Relaxed structures from a DFT study of Rh on Si's site at the 30° Shockley partial in Si (Fd-3m)

They can include metastable forms and reference structures, such as a clean host or a free molecule. Learned potentials proposed many of the starting structures, and made any amorphous part.

The defect in the dipole's cell (RhSi575, net moment 1 μB), relaxed in r2SCAN:
576
Lattice="20.5541 -18.8822 0.9265 19.5229 18.8822 -0.7957 0 0 15.3992" pbc="T T T"
Si 11.99 9.035 -0.315
Si 27.568 9.821 -0.27
Si 25.388 6.661 -0.179
Si 25.365 9.012 -0.187
Si 14.232 9.812 -0.2
Si 14.256 12.179 -0.18
Si 16.552 3.532 -0.082
Si 23.231 3.525 -0.071
Si 16.5 5.888 -0.148
Si 23.176 5.878 -0.124
Si 18.727 6.666 -0.121
Si 18.707 9.023 -0.137
Si 20.931 9.804 -0.135
Si 20.939 12.161 -0.107
Si 23.159 12.946 -0.134
Si 16.499 12.953 -0.116
Si 23.193 15.303 -0.068
Si 21.022 2.738 -0.043
Si 16.556 15.313 -0.044
Si 18.798 16.105 -0.019
Si 12.38 -0.411 0.142
Si 18.921 -0.398 0.085
Si 14.552 0.39 0.071
Si 21.128 0.385 0.066
Si 12.422 -2.778 0.267
Si 25.74 -2.76 0.275
Si 28.086 -6.658 0.414
Si 10.288 -6.036 0.433
Si 10.284 -3.727 0.436
Si 30.317 -5.826 0.513
Si 30.31 -3.428 0.451
Si 8.048 -6.729 0.552
Si 5.876 -2.774 0.669
Si 32.587 -2.719 0.832
Si 5.952 -0.392 0.846
Si 3.787 0.409 0.937
Si 39.542 -0.408 1.059
Si 37.347 0.396 1.106
Si 4.063 2.764 1.161
Si 6.332 3.531 1.243
Si 32.806 -0.377 1.269
Si 6.376 5.896 1.321
Si 33.109 3.605 1.424
Si 33.131 5.943 1.472
Si 8.626 6.649 1.522
Si 30.902 2.86 1.636
Si 28.702 6.705 1.595
Si 28.688 9.046 1.623
Si 10.874 9.845 1.584
Si 9.186 -0.624 1.718
Si 10.95 2.695 1.683
Si 13.136 5.882 1.684
Si 26.511 5.872 1.726
Si 15.357 9.03 1.738
Si 24.255 9.795 1.747
Si 13.174 3.518 1.766
Si 26.558 3.511 1.769
Si 19.844 5.879 1.813
Si 15.368 6.668 1.761
Si 22.062 6.661 1.801
Si 22.039 9.014 1.787
Si 17.59 9.808 1.785
Si 24.254 12.145 1.773
Si 17.606 12.168 1.812
Si 19.837 12.951 1.828
Si 17.681 2.744 1.867
Si 24.351 2.737 1.855
Si 19.899 3.525 1.871
Si 19.886 15.308 1.898
Si 22.112 16.104 1.881
Si 15.599 -0.399 2.045
Si 22.258 -0.406 1.995
Si 28.812 -0.393 1.964
Si 11.247 0.368 2.039
Si 17.805 0.391 2.008
Si 24.457 0.386 1.973
Si 17.959 -16.118 2.088
Si 20.186 -15.321 2.073
Si 20.237 -12.964 2.148
Si 20.173 -3.538 2.12
Si 15.725 -2.753 2.131
Si 22.389 -2.757 2.13
Si 15.819 -12.16 2.199
Si 22.467 -12.18 2.167
Si 15.82 -9.811 2.227
Si 22.484 -9.821 2.199
Si 18.035 -9.028 2.192
Si 24.717 -9.042 2.249
Si 18.013 -6.675 2.181
Si 24.705 -6.681 2.23
Si 13.57 -5.907 2.242
Si 20.23 -5.893 2.174
Si 13.527 -3.553 2.193
Si 26.898 -3.532 2.235
Si 11.386 -9.069 2.343
Si 26.936 -5.893 2.312
Si 9.169 -2.884 2.327
Si 29.122 -2.71 2.325
Si 30.876 0.604 2.261
Si 29.2 -9.85 2.408
Si 11.374 -6.73 2.368
Si 31.448 -6.653 2.47
Si 6.942 -5.957 2.496
Si 6.96 -3.618 2.544
Si 33.698 -5.904 2.663
Si 33.743 -3.54 2.735
Si 7.255 0.366 2.696
Si 36.011 -2.774 2.815
Si 2.716 -0.408 2.853
Si 0.526 0.398 2.901
Si 36.285 -0.419 3.028
Si 34.119 0.384 3.112
Si 7.477 2.707 3.152
Si 34.198 2.763 3.297
Si 32.027 6.716 3.416
Si 9.747 3.434 3.539
Si 29.791 3.714 3.525
Si 9.752 5.826 3.481
Si 29.787 6.022 3.534
Si 11.992 9.033 3.538
Si 11.987 6.652 3.582
Si 27.582 9.808 3.575
Si 14.319 2.739 3.734
Si 27.654 2.764 3.711
Si 16.496 5.884 3.704
Si 23.184 5.879 3.723
Si 18.723 6.664 3.731
Si 25.397 6.662 3.661
Si 18.706 9.022 3.713
Si 25.371 9.015 3.658
Si 14.231 9.814 3.652
Si 20.931 9.805 3.716
Si 14.253 12.182 3.675
Si 20.944 12.163 3.742
Si 23.167 12.947 3.715
Si 16.496 12.953 3.74
Si 21.028 2.74 3.805
Si 16.546 3.526 3.772
Si 23.237 3.526 3.778
Si 16.548 15.312 3.814
Si 23.214 15.306 3.778
Si 18.788 16.105 3.837
Si 18.95 -0.396 3.929
Si 25.524 -0.403 3.933
Si 21.151 0.388 3.915
Si 27.693 0.401 3.864
Si 21.274 -16.117 3.991
Si 16.882 -15.315 4.037
Si 23.516 -15.322 4.019
Si 19.054 -2.75 4.035
Si 12.229 -0.427 4.05
Si 14.444 0.388 3.955
Si 16.916 -12.959 4.106
Si 23.575 -12.963 4.095
Si 19.136 -12.173 4.082
Si 19.144 -9.816 4.114
Si 21.368 -9.034 4.12
Si 21.348 -6.678 4.108
Si 16.901 -5.892 4.107
Si 23.574 -5.899 4.139
Si 16.847 -3.539 4.057
Si 23.522 -3.543 4.076
Si 12.416 -2.774 4.124
Si 25.742 -2.75 4.121
Si 25.817 -12.188 4.163
Si 12.508 -9.835 4.24
Si 25.843 -9.821 4.187
Si 14.712 -9.029 4.162
Si 14.692 -6.68 4.155
Si 28.083 -9.04 4.306
Si 28.091 -6.661 4.261
Si 10.245 -5.916 4.29
Si 10.225 -3.554 4.299
Si 30.345 -3.456 4.302
Si 8.045 -6.727 4.401
Si 30.33 -5.842 4.36
Si 5.917 -2.793 4.512
Si 6.129 -0.43 4.635
Si 32.63 -2.735 4.658
Si 3.921 0.391 4.742
Si 30.935 0.611 4.716
Si 39.498 -0.409 4.947
Si 32.989 -0.403 5.011
Si 37.31 0.396 5.005
Si 4.082 2.755 5.001
Si 6.345 3.52 5.077
Si 33.135 3.615 5.242
Si 6.385 5.888 5.163
Si 33.141 5.952 5.316
Si 30.935 2.868 5.355
Si 8.63 6.647 5.368
Si 10.874 9.844 5.436
Si 10.922 2.682 5.548
Si 13.125 5.875 5.54
Si 28.694 6.73 5.492
Si 28.686 9.064 5.496
Si 13.158 3.505 5.621
Si 26.541 3.548 5.634
Si 26.5 5.899 5.59
Si 15.361 6.662 5.613
Si 22.066 6.66 5.649
Si 15.354 9.025 5.588
Si 22.039 9.013 5.636
Si 17.589 9.805 5.635
Si 24.256 9.789 5.596
Si 24.251 12.14 5.627
Si 28.994 -0.359 5.704
Si 17.688 2.745 5.715
Si 24.346 2.743 5.713
Si 19.905 3.526 5.721
Si 19.848 5.88 5.662
Si 17.609 12.164 5.661
Si 19.84 12.95 5.676
Si 19.893 15.308 5.743
Si 22.121 16.105 5.723
Si 17.834 0.394 5.839
Si 17.956 -16.116 5.946
Si 20.183 -15.318 5.931
Si 15.636 -0.398 5.856
Si 22.247 -0.403 5.867
Si 24.44 0.39 5.85
Si 20.236 -12.96 6.001
Si 15.827 -12.153 6.044
Si 22.466 -12.173 6.02
Si 22.487 -9.814 6.049
Si 18.039 -9.024 6.044
Si 18.013 -6.672 6.035
Si 20.23 -5.891 6.027
Si 13.534 -3.554 6.043
Si 20.175 -3.536 5.972
Si 15.731 -2.752 5.974
Si 22.391 -2.755 5.982
Si 11.09 0.35 5.99
Si 15.823 -9.805 6.077
Si 24.72 -9.033 6.1
Si 24.715 -6.67 6.078
Si 13.576 -5.907 6.085
Si 26.918 -3.51 6.077
Si 29.154 -2.689 6.146
Si 11.388 -9.066 6.169
Si 11.379 -6.73 6.17
Si 26.95 -5.878 6.156
Si 29.201 -9.852 6.257
Si 31.446 -6.656 6.326
Si 9.143 -2.874 6.305
Si 6.936 -5.962 6.351
Si 6.942 -3.624 6.423
Si 33.692 -5.9 6.52
Si 33.733 -3.533 6.6
Si 35.996 -2.767 6.673
Si 2.775 -0.407 6.655
Si 0.582 0.397 6.718
Si 7.09 0.394 6.65
Si 36.174 -0.403 6.915
Si 9.141 -0.621 6.961
Si 33.978 0.423 7.005
Si 7.447 2.725 7.022
Si 34.165 2.786 7.151
Si 29.846 3.569 7.345
Si 9.745 5.833 7.336
Si 32.031 6.722 7.262
Si 9.732 3.444 7.396
Si 29.828 5.923 7.37
Si 11.982 6.658 7.437
Si 11.988 9.041 7.393
Si 27.568 9.825 7.43
Si 27.664 2.767 7.547
Si 25.388 6.665 7.525
Si 25.365 9.015 7.515
Si 14.231 9.812 7.501
Si 14.255 12.179 7.523
Si 27.844 0.422 7.634
Si 14.332 2.739 7.579
Si 16.553 3.533 7.62
Si 23.235 3.525 7.635
Si 16.501 5.889 7.553
Si 23.178 5.878 7.578
Si 18.727 6.667 7.58
Si 18.707 9.023 7.564
Si 20.932 9.804 7.566
Si 20.939 12.161 7.594
Si 23.16 12.944 7.567
Si 16.498 12.953 7.586
Si 23.193 15.302 7.633
Si 25.639 -0.393 7.745
Si 21.027 2.739 7.66
Si 16.555 15.313 7.659
Si 18.799 16.105 7.683
Si 21.289 -16.116 7.835
Si 12.379 -0.41 7.843
Si 18.931 -0.396 7.796
Si 14.551 0.391 7.773
Si 21.143 0.386 7.785
Si 16.865 -15.315 7.89
Si 23.529 -15.324 7.86
Si 23.581 -12.964 7.939
Si 19.133 -12.172 7.934
Si 16.843 -3.534 7.909
Si 23.537 -3.533 7.923
Si 19.052 -2.749 7.886
Si 16.912 -12.957 7.957
Si 25.823 -12.192 8.008
Si 19.147 -9.814 7.964
Si 25.845 -9.822 8.034
Si 14.709 -9.03 8.012
Si 21.371 -9.03 7.971
Si 14.684 -6.68 8.008
Si 21.357 -6.673 7.957
Si 16.895 -5.888 7.959
Si 23.583 -5.891 7.987
Si 12.422 -2.778 7.967
Si 25.763 -2.743 7.966
Si 12.495 -9.815 8.089
Si 28.089 -6.656 8.111
Si 10.288 -6.035 8.133
Si 10.284 -3.726 8.135
Si 28.083 -9.037 8.154
Si 30.323 -5.828 8.211
Si 30.329 -3.439 8.153
Si 8.048 -6.726 8.252
Si 5.877 -2.775 8.369
Si 32.603 -2.717 8.52
Si 5.95 -0.393 8.548
Si 3.786 0.409 8.639
Si 39.548 -0.409 8.766
Si 37.356 0.396 8.815
Si 32.854 -0.373 8.924
Si 4.063 2.764 8.862
Si 6.332 3.532 8.944
Si 6.377 5.897 9.021
Si 33.122 3.62 9.114
Si 33.14 5.956 9.168
Si 8.626 6.653 9.222
Si 30.908 2.91 9.303
Si 28.703 6.721 9.3
Si 28.689 9.058 9.326
Si 10.868 9.861 9.292
Si 9.185 -0.624 9.417
Si 10.95 2.696 9.383
Si 13.135 5.883 9.385
Si 26.513 5.889 9.438
Si 15.356 9.032 9.44
Si 24.256 9.794 9.45
Si 13.174 3.519 9.466
Si 26.563 3.533 9.488
Si 19.845 5.879 9.514
Si 15.367 6.67 9.462
Si 22.063 6.66 9.503
Si 22.04 9.014 9.488
Si 17.589 9.809 9.485
Si 24.255 12.144 9.474
Si 17.605 12.169 9.513
Si 19.836 12.952 9.529
Si 28.854 -0.357 9.631
Si 17.683 2.744 9.567
Si 24.366 2.74 9.561
Si 19.902 3.525 9.573
Si 19.885 15.309 9.6
Si 22.111 16.104 9.582
Si 15.599 -0.398 9.746
Si 22.315 -0.396 9.705
Si 11.245 0.369 9.739
Si 17.806 0.392 9.71
Si 24.539 0.391 9.686
Si 17.964 -16.116 9.787
Si 20.189 -15.32 9.774
Si 20.24 -12.962 9.848
Si 20.184 -3.531 9.819
Si 15.726 -2.752 9.831
Si 22.403 -2.75 9.828
Si 30.927 0.643 9.819
Si 15.827 -12.151 9.897
Si 22.47 -12.177 9.867
Si 15.825 -9.803 9.926
Si 22.488 -9.816 9.898
Si 18.041 -9.022 9.891
Si 24.721 -9.036 9.948
Si 18.019 -6.669 9.881
Si 24.713 -6.672 9.928
Si 13.571 -5.904 9.942
Si 20.237 -5.886 9.873
Si 13.527 -3.551 9.893
Si 26.913 -3.516 9.932
Si 11.389 -9.064 10.044
Si 26.944 -5.88 10.008
Si 9.169 -2.884 10.027
Si 29.137 -2.681 10.008
Si 29.199 -9.845 10.109
Si 11.376 -6.726 10.069
Si 31.437 -6.63 10.184
Si 6.943 -5.958 10.198
Si 6.96 -3.619 10.245
Si 33.694 -5.899 10.364
Si 33.733 -3.536 10.439
Si 7.255 0.366 10.396
Si 36.005 -2.773 10.517
Si 2.715 -0.408 10.557
Si 0.524 0.398 10.609
Si 36.277 -0.419 10.734
Si 34.105 0.384 10.81
Si 7.477 2.707 10.851
Si 34.193 2.762 10.991
Si 32.034 6.72 11.115
Si 9.747 3.435 11.239
Si 29.798 3.726 11.216
Si 9.752 5.828 11.181
Si 29.795 6.031 11.233
Si 11.989 9.038 11.238
Si 11.986 6.655 11.282
Si 27.583 9.807 11.281
Si 14.319 2.738 11.432
Si 27.678 2.753 11.414
Si 16.495 5.884 11.403
Si 23.187 5.877 11.424
Si 18.722 6.664 11.43
Si 25.399 6.664 11.372
Si 18.707 9.022 11.412
Si 25.371 9.016 11.364
Si 14.229 9.818 11.352
Si 20.931 9.805 11.415
Si 14.248 12.187 11.376
Si 20.945 12.163 11.442
Si 23.168 12.948 11.415
Si 16.492 12.955 11.441
Si 21.033 2.74 11.506
Si 16.545 3.526 11.471
Si 23.243 3.523 11.481
Si 16.541 15.315 11.517
Si 23.214 15.306 11.478
Si 18.783 16.105 11.538
Si 18.962 -0.395 11.625
Si 21.169 0.387 11.608
Si 27.873 0.381 11.643
Si 21.274 -16.116 11.693
Si 16.879 -15.316 11.734
Si 23.516 -15.321 11.72
Si 19.058 -2.749 11.732
Si 12.227 -0.428 11.749
Si 25.644 -0.386 11.665
Si 14.44 0.388 11.652
Si 16.916 -12.959 11.805
Si 23.575 -12.961 11.795
Si 19.136 -12.171 11.782
Si 19.146 -9.814 11.813
Si 21.371 -9.03 11.82
Si 21.354 -6.672 11.807
Si 16.904 -5.89 11.806
Si 23.582 -5.891 11.838
Si 16.85 -3.538 11.755
Si 23.534 -3.533 11.773
Si 12.415 -2.774 11.824
Si 25.758 -2.739 11.823
Si 25.818 -12.184 11.863
Si 12.512 -9.831 11.94
Si 25.844 -9.816 11.887
Si 14.715 -9.026 11.861
Si 14.694 -6.678 11.855
Si 28.083 -9.032 12.006
Si 28.09 -6.649 11.962
Si 10.245 -5.916 11.991
Si 10.225 -3.555 11.999
Si 30.309 -3.373 12.031
Si 8.046 -6.728 12.105
Si 30.312 -5.793 12.076
Si 5.917 -2.793 12.212
Si 30.907 0.621 12.234
Si 6.131 -0.43 12.335
Si 32.615 -2.728 12.362
Si 3.923 0.391 12.443
Si 32.942 -0.397 12.705
Si 39.485 -0.408 12.652
Si 37.289 0.396 12.715
Si 4.082 2.755 12.701
Si 6.345 3.521 12.777
Si 33.127 3.601 12.939
Si 6.385 5.89 12.862
Si 30.922 2.84 13.04
Si 33.135 5.941 13.016
Si 8.63 6.649 13.067
Si 10.871 9.852 13.135
Si 10.922 2.682 13.247
Si 13.126 5.873 13.237
Si 28.7 6.713 13.199
Si 28.689 9.052 13.2
Si 13.158 3.504 13.319
Si 26.557 3.525 13.337
Si 26.507 5.882 13.294
Si 15.361 6.662 13.311
Si 22.065 6.66 13.347
Si 15.354 9.026 13.286
Si 22.039 9.013 13.335
Si 17.589 9.805 13.333
Si 24.255 9.792 13.298
Si 24.251 12.141 13.327
Si 17.687 2.745 13.412
Si 24.354 2.738 13.414
Si 19.904 3.526 13.418
Si 19.847 5.88 13.36
Si 17.609 12.164 13.359
Si 19.84 12.95 13.374
Si 19.892 15.308 13.441
Si 22.121 16.106 13.421
Si 15.634 -0.4 13.55
Rh 29.123 -0.278 13.487
Si 17.832 0.392 13.529
Si 24.467 0.384 13.544
Si 17.948 -16.117 13.647
Si 20.178 -15.319 13.631
Si 22.263 -0.403 13.558
Si 20.234 -12.961 13.701
Si 15.823 -12.159 13.744
Si 22.465 -12.172 13.72
Si 22.487 -9.812 13.749
Si 18.037 -9.027 13.743
Si 18.013 -6.673 13.734
Si 20.231 -5.891 13.725
Si 13.534 -3.556 13.742
Si 20.176 -3.537 13.67
Si 15.731 -2.754 13.672
Si 22.394 -2.756 13.678
Si 11.09 0.349 13.689
Si 15.821 -9.81 13.776
Si 24.721 -9.03 13.799
Si 24.715 -6.665 13.779
Si 13.575 -5.909 13.784
Si 26.909 -3.5 13.783
Si 11.388 -9.07 13.869
Si 11.379 -6.733 13.87
Si 26.952 -5.873 13.861
Si 29.097 -2.563 13.889
Si 29.2 -9.849 13.956
Si 31.436 -6.643 14.024
Si 9.143 -2.874 14.005
Si 6.936 -5.961 14.052
Si 6.943 -3.623 14.123
Si 33.686 -5.894 14.222
Si 33.721 -3.527 14.304
Si 7.092 0.394 14.349
Si 35.985 -2.765 14.376
Si 2.775 -0.406 14.353
Si 0.58 0.397 14.416
Si 36.129 -0.399 14.619
Si 9.142 -0.621 14.661
Si 33.913 0.424 14.721
Si 7.448 2.725 14.721
Si 34.15 2.782 14.856
Si 9.745 5.832 15.034
Si 32.024 6.704 14.964
Si 9.732 3.443 15.095
Si 29.845 3.507 15.056
Si 29.828 5.877 15.074
Si 11.983 6.654 15.132
Si 27.668 2.685 15.235
Si 27.819 0.304 15.33
Si 14.332 2.738 15.277
Si 21.286 -16.116 15.534
Si 25.597 -0.415 15.472
Si 16.855 -15.32 15.591
Si 23.527 -15.324 15.559
Si 23.58 -12.964 15.639
Si 19.128 -12.176 15.633
Si 16.84 -3.538 15.607
Si 23.518 -3.546 15.625
Si 19.049 -2.752 15.583
Si 16.905 -12.962 15.657
Si 25.823 -12.192 15.707
Si 19.142 -9.819 15.663
Si 25.844 -9.823 15.734
Si 14.704 -9.038 15.712
Si 21.366 -9.036 15.671
Si 14.681 -6.686 15.707
Si 21.349 -6.68 15.657
Si 16.892 -5.893 15.658
Si 23.574 -5.901 15.688
Si 12.49 -9.828 15.789
Si 28.082 -9.039 15.854
